Relaxed surfaces of MoNbTe4 (Pmn21)

Miller indices refer to the conventional cell with roughly a = 3.5 Å, b = 6.5 Å, c = 13.6 Å. A slab's termination, or an adsorbate's site, needn't be the most stable one. Unless it was free, the lattice is the bulk crystal's, which may come from another functional.

A (001) slab (2 Mo, 2 Nb and 8 Te atoms), relaxed in r2SCAN+D4 with the first 4 atoms held:
12
Lattice="3.5513 0 0 0 6.5509 0 0 0 25.672" pbc="T T F"
Te 1.776 2.2 10.82
Te 0 5.462 11.51
Te 0 2.139 14.162
Te 1.776 5.289 14.817
Te 1.776 4.392 7.389
Te 0 1.255 7.991
Mo 0 3.783 9.356
Nb 1.776 6.15 9.525
Mo 1.776 2.776 16.113
Nb 0 0.408 16.294
Te 0 4.347 17.641
Te 1.776 1.112 18.295

A (112) slab (8 Mo, 8 Nb and 32 Te atoms), relaxed in r2SCAN+D4 with the first 14 atoms held:
48
Lattice="7.4516 0 0 3.3851 14.9148 0 0 0 26.8827" pbc="T T F"
Nb 2.867 3.126 11.872
Mo 7.393 2.778 12.189
Te 7.099 0.224 13.061
Te 9.584 11.462 13.053
Mo 7.346 9.784 13.167
Te 5.87 12.086 13.347
Te 3.483 0.794 13.389
Te 5.155 3.781 13.539
Te 5.947 7.482 13.495
Nb 4.42 9.77 13.638
Te 2.111 8.101 13.714
Te 1.417 4.409 13.822
Nb 1.174 1.819 14.707
Mo 5.7 1.471 15.024
Te 3.145 3.394 7.264
Te 6.984 4.601 7.871
Nb 4.672 4.107 9.311
Te 3.923 11.86 9.367
Mo 1.755 3.972 9.451
Te 7.744 13.024 9.826
Te 1.299 1.496 10.191
Te 5.19 1.816 10.502
Te 7.667 8.768 10.608
Mo 9.13 10.942 10.628
Te 3.978 9.244 10.712
Te 7.052 5.171 10.75
Te 3.238 5.716 10.905
Nb 6.237 11.067 10.877
Mo 5.628 8.544 15.944
Te 7.818 10.282 15.887
Te 8.685 13.823 15.85
Te 4.983 14.261 16.11
Te 4.123 10.825 16.179
Te 3.471 2.738 16.431
Te 4.263 6.236 16.371
Te 7.809 6.729 16.447
Nb 2.673 8.552 16.419
Te 7.198 3.056 16.767
Mo 3.827 0.418 17.439
Nb 6.747 0.519 17.488
Mo 3.793 7.364 18.686
Te 5.93 9.144 18.767
Nb 8.341 7.353 18.94
Te 2.302 9.615 19.029
Te 5.005 14.738 19.001
Te 5.176 0.925 19.629
Te 2.415 5.293 19.637
Te 6.013 6.632 20.24

A (011) slab (4 Mo, 4 Nb and 16 Te atoms), relaxed in r2SCAN+D4 with the first 10 atoms held:
24
Lattice="3.5513 0 0 0 15.0458 0 0 0 26.9382" pbc="T T F"
Mo 1.776 6.913 11.583
Nb 1.776 14.316 11.758
Te 0 12.233 12.003
Te 0 1.33 12.61
Te 1.776 9.181 13.287
Te 0 6.273 13.651
Te 1.776 14.286 14.664
Te 1.776 3.291 15.161
Mo 0 1.259 15.446
Nb 0 8.57 15.431
Te 1.776 6.019 7.314
Te 1.776 11.645 8.443
Te 1.776 0.343 9.155
Nb 0 5.822 9.47
Mo 0 13.39 9.583
Te 0 8.443 10.175
Te 1.776 4.251 10.907
Te 0 11.268 16.173
Te 1.776 7.075 16.942
Mo 1.776 9.713 17.498
Nb 1.776 2.191 17.635
Te 0 0.076 17.937
Te 0 4.011 18.813
Te 0 9.622 19.573

A (111) slab (8 Mo, 8 Nb and 32 Te atoms), relaxed in r2SCAN+D4 with the first 19 atoms held:
48
Lattice="7.4516 0 0 1.6925 13.9 0 0 0 26.841" pbc="T T F"
Te 4.178 0.237 11.336
Mo 7.346 11.847 11.629
Nb 2.867 5.065 11.719
Mo 7.393 4.788 12.1
Nb 4.42 11.929 12.093
Te 5.947 9.659 12.419
Te 2.111 10.311 12.508
Te 5.155 6.045 13.218
Te 1.417 6.719 13.366
Te 7.099 2.466 13.475
Te 3.483 3.091 13.68
Te 7.891 12.765 14.217
Te 4.178 13.435 14.378
Mo 5.653 11.145 14.671
Nb 1.174 4.363 14.761
Mo 5.7 4.087 15.143
Nb 2.728 11.227 15.135
Te 4.255 8.958 15.461
Te 7.87 9.609 15.55
Te 3.148 4.438 7.151
Te 6.997 5.789 7.49
Te 3.987 13.32 7.59
Te 6.177 0.605 7.877
Nb 4.675 5.595 8.984
Mo 1.782 12.606 9.077
Nb 6.317 12.702 9.127
Mo 1.759 5.467 9.17
Te 7.777 10.417 9.332
Te 4.035 10.912 9.305
Te 7.056 6.889 10.216
Te 3.24 7.446 10.279
Te 1.301 3.177 10.357
Te 5.211 3.59 10.598
Te 2.14 13.664 11.359
Te 3.46 5.606 16.255
Te 5.292 1.752 16.487
Te 7.189 6.005 16.51
Te 1.58 2.222 16.682
Te 6.005 12.164 17.341
Mo 3.861 10.413 17.598
Te 2.386 12.689 17.552
Mo 3.812 3.556 17.73
Nb 6.742 3.676 17.751
Nb 8.408 10.482 17.955
Te 2.492 8.498 18.829
Te 6.052 9.888 19.262
Te 1.608 3.395 19.393
Te 5.167 4.532 19.752

A (012) slab (6 Mo, 6 Nb and 24 Te atoms), relaxed in r2SCAN+D4 with the first 20 atoms held:
36
Lattice="3.5513 0 0 0 18.8446 0 0 0 31.2466" pbc="T T F"
Te 1.776 4.161 12.099
Mo 1.776 11.036 12.275
Te 1.776 8.313 12.574
Te 1.776 0.158 12.894
Mo 0 2.32 13.005
Te 1.776 13.723 13.184
Te 0 11.076 14.439
Nb 1.776 3.832 14.833
Te 0 6.055 14.998
Te 0 16.558 15.174
Nb 0 13.814 15.412
Te 0 1.931 15.717
Te 1.776 8.716 16.807
Mo 1.776 15.591 16.984
Te 1.776 12.867 17.283
Te 1.776 4.713 17.602
Mo 0 6.875 17.714
Te 1.776 18.278 17.893
Te 0 15.63 19.148
Nb 1.776 8.387 19.542
Te 1.776 18.249 7.338
Te 1.776 14.496 7.9
Mo 0 16.513 8.41
Te 1.776 8.71 8.592
Nb 1.776 18.125 10.154
Te 0 1.519 10.251
Te 0 12.001 10.44
Nb 0 9.291 10.679
Te 0 16.222 11.08
Te 0 2.336 19.945
Te 0 10.475 20.12
Nb 0 18.393 20.086
Te 0 6.46 20.448
Mo 1.776 1.284 21.697
Te 1.776 17.443 21.992
Te 0 1.89 23.68

A (125) slab (12 Mo, 12 Nb and 48 Te atoms), relaxed in r2SCAN+D4 with the first 28 atoms held:
72
Lattice="9.6624 0 0 3.3902 18.1216 0 0 0 27.9917" pbc="T T F"
Nb 7.325 8.463 12.006
Te 4.628 1.089 12.053
Mo 10.234 7.97 12.284
Te 3.466 15.195 12.393
Te 2.281 5.767 12.806
Te 9.096 10.408 12.8
Te 6.907 13.967 12.789
Mo 7.786 16.534 12.842
Te 2.95 9.1 13.234
Te 5.892 4.417 13.34
Te 8.144 0.811 13.403
Nb 10.695 16.317 13.364
Nb 4.714 6.863 13.806
Te 5.407 17.611 13.853
Mo 7.623 6.37 14.083
Te 10.518 13.596 14.192
Te 9.333 4.167 14.606
Te 6.485 8.808 14.6
Te 4.296 12.368 14.589
Mo 5.176 14.935 14.642
Te 10.002 7.5 15.034
Te 3.281 2.817 15.139
Nb 8.084 14.717 15.164
Te 8.924 17.333 15.203
Nb 2.104 5.263 15.606
Te 12.459 16.012 15.652
Mo 5.012 4.771 15.883
Te 7.907 11.996 15.992
Te 1.763 1.102 7.414
Te 5.461 0.748 8.687
Te 7.719 9.134 9.13
Te 12.032 16.915 9.213
Mo 9.609 1.197 9.318
Te 1.527 7.518 9.72
Nb 2.8 0.957 9.893
Te 7.34 2.521 9.925
Te 2.38 11.745 10.301
Nb 10.077 9.916 10.377
Te 6.064 16.498 10.453
Te 5.741 10.607 10.575
Mo 3.263 9.27 10.734
Te 5.055 7.125 10.832
Te 9.463 15.534 10.973
Mo 10.356 18.052 11.08
Te 1.13 2.381 11.469
Te 8.51 6.036 11.526
Nb 3.604 17.845 11.587
Te 6.708 2.526 16.29
Te 3.869 7.24 16.379
Mo 2.611 13.423 16.429
Te 11.301 10.862 16.51
Te 7.363 6.034 16.848
Te 0.726 1.264 16.863
Nb 5.474 13.173 16.948
Te 6.347 15.758 17.023
Nb 9.157 3.768 17.352
Te 9.908 14.782 17.567
Mo 2.441 3.291 17.651
Te 5.178 10.519 18.148
Mo 9.663 12.296 18.069
Te 1.237 5.702 18.189
Nb 2.8 11.903 18.734
Te 4.649 4.589 18.752
Te 3.742 14.374 18.815
Te 3.911 1.107 18.913
Nb 6.495 2.395 18.911
Mo 9.395 1.809 19.196
Te 7.097 12.288 19.338
Te 10.936 18.075 19.402
Te 8.232 4.141 20.003
Te 1.982 2.605 20.412
Te 10.487 11.985 20.561

A (125) slab (18 Mo, 18 Nb and 72 Te atoms), relaxed in r2SCAN+D4 with the first 25 atoms held:
108
Lattice="9.6624 0 0 3.3902 18.1216 0 0 0 33.3906" pbc="T T F"
Te 10.002 7.5 15.034
Te 3.281 2.817 15.139
Nb 8.084 14.717 15.164
Te 8.924 17.333 15.203
Nb 2.104 5.263 15.606
Te 12.459 16.012 15.652
Mo 5.012 4.771 15.883
Te 7.907 11.996 15.992
Te 6.722 2.568 16.405
Te 3.874 7.209 16.399
Te 11.348 10.768 16.388
Mo 2.565 13.335 16.441
Te 7.391 5.901 16.834
Te 0.671 1.218 16.939
Nb 5.474 13.118 16.963
Te 6.314 15.734 17.002
Nb 9.155 3.664 17.405
Te 9.849 14.412 17.452
Mo 2.402 3.171 17.683
Te 5.297 10.397 17.792
Te 4.112 0.968 18.205
Te 1.264 5.609 18.199
Te 8.738 9.169 18.188
Mo 9.617 11.736 18.241
Te 4.781 4.301 18.633
Te 1.861 1.001 7.46
Te 5.485 0.699 8.672
Te 7.752 8.978 9.108
Te 12.035 16.786 9.181
Mo 9.666 1.045 9.324
Te 1.572 7.371 9.795
Nb 2.883 0.831 9.95
Te 7.421 2.419 9.898
Te 2.434 11.578 10.253
Nb 10.111 9.773 10.401
Te 6.053 16.38 10.459
Te 5.753 10.448 10.557
Te 5.045 6.982 10.821
Mo 3.265 9.131 10.879
Te 9.432 15.465 10.968
Mo 10.375 17.964 11.048
Te 1.157 2.229 11.485
Te 8.522 5.901 11.553
Nb 3.596 17.688 11.576
Nb 7.35 8.339 11.937
Te 4.734 1.126 12.098
Mo 10.23 7.837 12.321
Te 3.428 14.981 12.36
Te 2.275 5.585 12.802
Te 9.093 10.364 12.78
Te 6.897 13.937 12.815
Mo 7.762 16.546 12.813
Te 8.153 0.735 13.349
Te 5.897 4.408 13.36
Te 2.912 9.143 13.399
Nb 10.656 16.254 13.352
Nb 4.702 6.875 13.685
Te 5.377 17.585 13.865
Mo 7.622 6.38 14.075
Te 10.511 13.541 14.169
Te 6.446 8.841 14.48
Te 9.31 4.146 14.613
Te 4.296 12.36 14.595
Mo 5.175 14.934 14.647
Nb 2.855 11.531 18.764
Te 3.712 14.157 18.779
Te 11.109 17.748 18.806
Nb 6.541 2.07 19.207
Te 7.253 12.834 19.259
Mo 9.439 1.583 19.491
Te 2.707 8.824 19.52
Te 8.303 4.02 19.988
Te 6.112 7.603 20.02
Te 4.93 17.519 19.983
Mo 7.015 10.162 20.058
Te 2.175 2.753 20.437
Nb 9.925 9.824 20.62
Te 10.732 12.519 20.589
Te 8.586 16.167 20.683
Nb 3.977 0.522 21.012
Te 4.658 11.378 21.058
Te 9.592 7.114 21.306
Mo 6.872 0.059 21.4
Te 11.972 15.916 21.739
Te 5.711 2.525 21.781
Te 3.413 6.144 21.808
Mo 4.413 8.715 21.795
Te 9.246 1.346 22.276
Te 5.984 14.675 22.338
Nb 7.253 8.41 22.37
Te 8.188 10.977 22.428
Nb 4.76 17.194 22.771
Te 2.065 10.031 22.945
Mo 7.672 16.721 23.134
Mo 1.727 7.537 23.354
Te 6.913 5.744 23.541
Te 3.099 1.028 23.583
Nb 4.541 7.165 24.057
Te 5.523 9.625 24.216
Te 9.894 18.057 24.225
Nb 11.734 15.856 24.351
Te 9.153 14.566 24.466
Mo 4.969 15.267 24.647
Te 8.866 7.502 24.698
Te 3.117 13.415 24.88
Te 3.816 17.617 25.414
Te 2.545 7.202 25.851
Te 7.201 16.115 25.881

A (017) slab (12 Mo, 12 Nb and 48 Te atoms), relaxed in r2SCAN+D4 with the first 34 atoms held:
72
Lattice="3.5513 0 0 0 47.815 0 0 0 28.3583" pbc="T T F"
Te 0 6.201 11.642
Mo 1.776 11.384 11.633
Te 0 27.838 11.69
Nb 1.776 35.34 11.84
Te 1.776 31.187 11.96
Te 0 43.639 12.744
Mo 0 39.407 12.849
Nb 0 15.346 12.995
Te 1.776 20.453 12.957
Te 1.776 46.845 13.009
Te 1.776 9.16 13.235
Te 0 23.9 13.293
Te 0 12.484 13.497
Mo 1.776 17.666 13.489
Te 0 34.12 13.545
Nb 1.776 41.623 13.695
Te 1.776 37.47 13.816
Te 0 2.106 14.6
Mo 0 45.689 14.705
Te 1.776 26.735 14.813
Te 1.776 5.313 14.864
Nb 0 21.628 14.851
Te 1.776 15.443 15.09
Te 0 30.182 15.148
Mo 1.776 23.949 15.345
Te 0 18.766 15.353
Te 0 40.403 15.401
Nb 1.776 0.09 15.551
Te 1.776 43.753 15.672
Te 0 8.389 16.455
Mo 0 4.157 16.56
Te 1.776 11.596 16.72
Nb 0 27.911 16.707
Te 1.776 33.018 16.669
Te 1.776 27.824 7.443
Te 1.776 1.264 7.694
Te 0 5.05 7.747
Te 0 31.077 8.982
Nb 0 2.779 9.236
Te 1.776 7.891 9.205
Mo 0 26.816 9.215
Te 1.776 34.262 9.291
Te 0 11.352 9.578
Mo 1.776 5.094 9.822
Te 1.776 24.806 9.766
Nb 1.776 29.07 9.976
Te 0 37.365 10.84
Mo 0 33.117 11.004
Nb 0 9.063 11.134
Te 1.776 14.189 11.051
Te 1.776 40.552 11.141
Te 1.776 2.82 11.362
Te 0 17.626 11.427
Te 1.776 21.742 16.973
Te 0 36.55 17.004
Mo 1.776 30.24 17.202
Te 0 25.028 17.257
Te 0 46.662 17.272
Nb 1.776 6.373 17.399
Te 1.776 2.218 17.573
Mo 0 10.412 18.415
Nb 0 34.198 18.516
Te 0 14.755 18.692
Te 1.776 28.027 18.823
Mo 1.776 36.511 19.045
Te 0 5.132 19.122
Te 0 31.325 19.11
Nb 1.776 12.651 19.215
Te 1.776 8.475 19.431
Te 0 38.026 20.46
Te 1.776 34.332 20.641
Te 0 11.427 20.972

A (013) slab (6 Mo, 6 Nb and 24 Te atoms), relaxed in r2SCAN+D4 with the first 16 atoms held:
36
Lattice="3.5513 0 0 0 23.8682 0 0 0 27.6853" pbc="T T F"
Te 1.776 21.246 11.577
Te 1.776 17.082 11.929
Te 0 10.215 12.2
Te 0 5.974 12.498
Te 0 0.454 12.86
Mo 0 15.456 13.182
Nb 0 3.33 13.273
Te 1.776 13.315 13.499
Te 0 19.511 14.398
Mo 1.776 5.382 14.464
Nb 1.776 17.299 14.675
Te 1.776 8.196 14.825
Te 1.776 2.771 15.294
Te 1.776 22.476 15.647
Te 0 15.609 15.917
Te 0 11.368 16.216
Te 1.776 20.822 7.616
Te 1.776 11.528 8.164
Te 0 0.573 8.794
Te 1.776 7.934 9.423
Mo 0 10.013 9.531
Nb 0 21.825 9.532
Te 0 14.137 10.643
Mo 1.776 23.857 10.785
Nb 1.776 11.923 10.957
Te 1.776 2.827 11.071
Te 0 5.796 16.62
Mo 0 20.827 16.886
Nb 0 8.695 16.959
Te 1.776 18.675 17.25
Mo 1.776 10.748 18.16
Nb 1.776 22.708 18.344
Te 0 1 18.502
Te 1.776 8.188 19.027
Te 0 20.997 19.632
Te 0 11.806 19.943

A (010) slab (4 Mo, 4 Nb and 16 Te atoms), relaxed in r2SCAN+D4:
24
Lattice="3.5513 0 0 0 13.5448 0 0 0 30.0324" pbc="T T F"
Te 1.776 5.671 7.212
Mo 0 6.689 9.02
Te 1.776 8.68 9.518
Te 1.776 1.027 10.243
Te 0 4.566 10.68
Nb 1.776 6.582 11.372
Nb 0 13.45 12.099
Te 1.776 11.422 12.716
Te 0 8.065 13.024
Te 0 1.959 13.874
Te 1.776 5.299 13.97
Mo 1.776 13.529 14.487
Mo 0 6.757 15.546
Te 0 12.071 16.062
Te 1.776 8.732 16.159
Te 1.776 1.292 17.009
Te 0 4.65 17.316
Nb 1.776 6.677 17.933
Nb 0 13.355 18.661
Te 1.776 11.338 19.353
Te 0 7.799 19.789
Te 0 1.907 20.514
Mo 1.776 13.461 21.012
Te 0 12.443 22.82

A (025) slab (10 Mo, 10 Nb and 40 Te atoms), relaxed in r2SCAN+D4 with the first 29 atoms held:
60
Lattice="3.5513 0 0 0 42.5054 0 0 0 28.8657" pbc="T T F"
Nb 0 20.388 11.701
Te 0 12.631 12.149
Nb 1.776 10.403 12.232
Mo 0 32.475 12.67
Te 1.776 30.314 12.799
Mo 1.776 22.328 13.067
Te 0 41.336 13.126
Te 0 4.36 13.248
Te 0 8.611 13.321
Te 1.776 15.476 13.653
Te 1.776 19.654 13.666
Te 1.776 25.099 13.673
Nb 0 1.659 13.788
Te 0 36.408 14.237
Nb 1.776 34.18 14.319
Mo 0 13.746 14.758
Te 1.776 11.585 14.886
Mo 1.776 3.599 15.154
Te 0 22.607 15.213
Te 0 28.137 15.335
Te 0 32.388 15.409
Te 1.776 39.253 15.74
Te 1.776 0.925 15.753
Te 1.776 6.37 15.76
Nb 0 25.436 15.876
Te 0 17.679 16.324
Nb 1.776 15.452 16.407
Mo 0 37.523 16.845
Te 1.776 35.362 16.974
Te 1.776 28.937 7.368
Te 1.776 38.292 7.583
Te 1.776 25.269 8.341
Mo 0 27.33 8.626
Te 0 41.777 9.1
Te 1.776 10.263 9.413
Nb 0 39.104 9.586
Te 1.776 19.579 9.686
Te 0 31.36 10.032
Nb 1.776 29.126 10.18
Te 1.776 6.571 10.362
Mo 0 8.636 10.643
Mo 1.776 41.012 11.028
Te 0 23.057 11.129
Te 0 27.339 11.311
Te 1.776 1.325 11.549
Te 1.776 34.203 11.553
Te 1.776 38.317 11.556
Mo 1.776 27.368 17.226
Te 0 3.849 17.336
Te 0 9.48 17.47
Te 0 13.669 17.541
Nb 0 6.722 17.924
Te 1.776 24.741 17.882
Nb 1.776 39.265 18.452
Te 0 41.404 18.792
Te 0 28.253 19.106
Mo 1.776 8.64 19.329
Te 0 37.452 19.594
Te 1.776 6.006 19.927
Te 0 9.483 21.223

A (032) slab (10 Mo, 10 Nb and 40 Te atoms), relaxed in r2SCAN+D4 with the first 32 atoms held:
60
Lattice="3.5513 0 0 0 42.6944 0 0 0 29.2964" pbc="T T F"
Mo 1.776 2.863 11.634
Te 0 39.887 11.88
Te 0 19.432 12.514
Mo 0 24.522 12.6
Te 1.776 26.575 12.599
Te 0 8.075 12.784
Nb 1.776 10.171 12.83
Te 1.776 15.189 12.779
Te 0 1.944 13.593
Te 1.776 4.874 13.635
Nb 0 31.766 13.595
Te 1.776 37.533 13.625
Mo 1.776 17.765 13.712
Te 0 12.094 13.958
Te 0 34.333 14.592
Mo 0 39.424 14.679
Te 1.776 41.476 14.677
Te 0 22.976 14.862
Nb 1.776 25.073 14.908
Te 1.776 30.09 14.857
Nb 0 3.973 15.674
Te 1.776 9.74 15.703
Te 0 16.846 15.672
Te 1.776 19.776 15.713
Mo 1.776 32.667 15.79
Te 0 26.995 16.036
Te 0 6.541 16.671
Mo 0 11.631 16.757
Te 1.776 13.684 16.755
Te 1.776 2.298 16.935
Te 0 37.878 16.941
Nb 1.776 39.975 16.986
Te 1.776 35.824 7.081
Te 1.776 2.561 7.281
Te 1.776 39.39 8.355
Mo 0 37.342 8.494
Te 1.776 7.987 9.177
Nb 0 2.072 9.39
Te 1.776 17.337 9.386
Te 0 4.572 10.448
Te 1.776 11.596 10.401
Mo 0 9.557 10.548
Te 1.776 0.319 10.6
Te 0 35.832 10.728
Nb 1.776 37.965 10.765
Te 1.776 23.016 11.181
Nb 0 16.903 11.511
Te 1.776 32.199 11.497
Nb 0 18.871 17.739
Mo 1.776 4.856 17.834
Te 0 32.413 17.825
Te 0 41.611 18.42
Te 0 21.443 18.855
Te 1.776 17.169 19.019
Te 0 10.109 19.056
Nb 1.776 12.247 19.052
Te 0 4.516 19.886
Mo 1.776 19.702 19.941
Te 0 13.883 20.474
Te 0 19.295 21.975

A (032) slab (16 Mo, 16 Nb and 64 Te atoms), relaxed in r2SCAN+D4 with the first 33 atoms held:
96
Lattice="3.5513 0 0 0 42.6944 0 0 0 35.5313" pbc="T T F"
Te 0 22.976 14.862
Nb 1.776 25.073 14.908
Te 1.776 30.09 14.857
Nb 0 3.973 15.674
Te 1.776 9.74 15.703
Te 0 16.846 15.672
Te 1.776 19.776 15.713
Mo 1.776 32.667 15.79
Te 0 26.995 16.036
Te 0 6.541 16.671
Mo 0 11.631 16.757
Te 1.776 13.684 16.755
Te 1.776 2.298 16.935
Te 0 37.878 16.941
Nb 1.776 39.975 16.986
Te 0 31.747 17.75
Nb 0 18.874 17.752
Te 1.776 24.642 17.781
Te 1.776 34.677 17.791
Mo 1.776 4.874 17.868
Te 0 41.897 18.115
Te 0 21.442 18.749
Mo 0 26.533 18.835
Te 1.776 28.585 18.834
Te 0 10.085 19.019
Te 1.776 17.199 19.014
Nb 1.776 12.182 19.065
Te 0 3.955 19.828
Nb 0 33.776 19.83
Te 1.776 6.884 19.87
Mo 1.776 19.775 19.947
Te 1.776 39.543 19.86
Te 0 14.104 20.193
Te 1.776 35.839 7.069
Te 1.776 2.551 7.29
Te 1.776 39.401 8.353
Mo 0 37.352 8.487
Te 1.776 7.93 9.206
Nb 0 2.074 9.399
Te 1.776 17.448 9.374
Te 0 4.577 10.446
Te 1.776 11.541 10.391
Te 1.776 0.324 10.615
Mo 0 9.503 10.57
Te 0 35.836 10.717
Nb 1.776 37.968 10.756
Te 1.776 22.889 11.258
Nb 0 16.972 11.484
Te 1.776 32.239 11.458
Mo 1.776 2.873 11.639
Te 0 39.885 11.874
Te 0 19.477 12.529
Te 1.776 26.5 12.48
Mo 0 24.461 12.628
Te 1.776 15.222 12.698
Te 0 8.042 12.828
Nb 1.776 10.154 12.839
Te 0 1.945 13.585
Te 1.776 4.872 13.633
Nb 0 31.794 13.585
Te 1.776 37.546 13.616
Mo 1.776 17.772 13.723
Te 0 12.08 13.947
Te 0 34.33 14.569
Mo 0 39.425 14.679
Te 1.776 41.478 14.677
Te 1.776 0.808 20.9
Te 0 36.341 20.946
Mo 0 41.433 20.904
Nb 1.776 27.159 21.139
Te 1.776 32.078 21.111
Te 0 25.042 21.151
Nb 0 5.989 21.892
Te 1.776 11.748 21.936
Te 0 18.872 21.908
Te 1.776 21.787 21.953
Mo 1.776 34.612 22.036
Te 0 28.788 22.573
Te 0 8.557 23
Mo 0 13.638 22.982
Te 1.776 15.707 22.978
Te 1.776 4.299 23.186
Te 0 39.922 23.208
Nb 1.776 42.061 23.197
Nb 0 20.885 23.98
Mo 1.776 6.835 24.101
Te 0 34.219 24.074
Te 0 0.993 24.625
Te 0 23.454 25.091
Te 0 12.125 25.285
Nb 1.776 14.264 25.275
Te 1.776 19.181 25.258
Te 0 6.471 26.142
Mo 1.776 21.714 26.182
Te 0 15.888 26.707
Te 0 21.315 28.215

A (023) slab (8 Mo, 8 Nb and 32 Te atoms), relaxed in r2SCAN+D4 with the first 24 atoms held:
48
Lattice="3.5513 0 0 0 33.4675 0 0 0 28.9063" pbc="T T F"
Nb 0 11.631 12.259
Te 0 14.381 12.409
Te 1.776 30.512 12.692
Te 1.776 6.387 12.923
Nb 1.776 20.487 12.933
Te 1.776 2.312 13.148
Te 0 22.665 13.409
Te 0 18.48 13.541
Mo 0 4.437 13.562
Te 0 27.714 13.563
Te 1.776 10.43 13.979
Mo 1.776 13.169 14.066
Nb 0 30.288 14.91
Te 0 33.039 15.061
Te 1.776 15.701 15.344
Nb 1.776 5.677 15.585
Te 1.776 25.045 15.575
Te 1.776 20.969 15.799
Te 0 7.854 16.06
Te 0 3.669 16.192
Te 0 12.904 16.214
Mo 0 23.094 16.213
Te 1.776 29.087 16.63
Mo 1.776 31.826 16.717
Te 1.776 26.353 7.38
Te 1.776 2.364 7.542
Te 1.776 32.031 7.582
Mo 0 0.494 8.36
Nb 0 26.528 9.536
Te 0 29.23 9.774
Te 1.776 11.374 10.105
Te 1.776 17.272 10.148
Te 1.776 21.084 10.182
Nb 1.776 1.845 10.316
Te 0 4.05 10.735
Mo 0 19.192 10.956
Te 0 33.298 10.96
Te 1.776 25.233 11.225
Mo 1.776 27.974 11.431
Nb 0 15.513 17.529
Te 0 18.295 17.796
Nb 1.776 24.4 18.203
Te 0 32.155 18.763
Te 0 22.372 18.875
Te 0 26.403 19.033
Te 1.776 14.3 19.278
Mo 1.776 17.001 19.375
Te 0 17.307 21.425
